Relaxed crystal structures

Sc3CO2 (C2/m), relaxed in r2SCAN:
{"group": "C2/m", "cell": {"a": 5.541, "b": 9.597, "c": 5.541, "beta": 109.45}, "sites": [["Sc", "4i", 0.2409, 0, 0.7426], ["Sc", "8j", 0.2494, 0.1699, 0.2578], ["O", "2a", 0, 0, 0], ["O", "4g", 0, 0.3341, 0], ["O", "2d", 0, 0.5, 0.5], ["C", "4h", 0, 0.1668, 0.5]]}
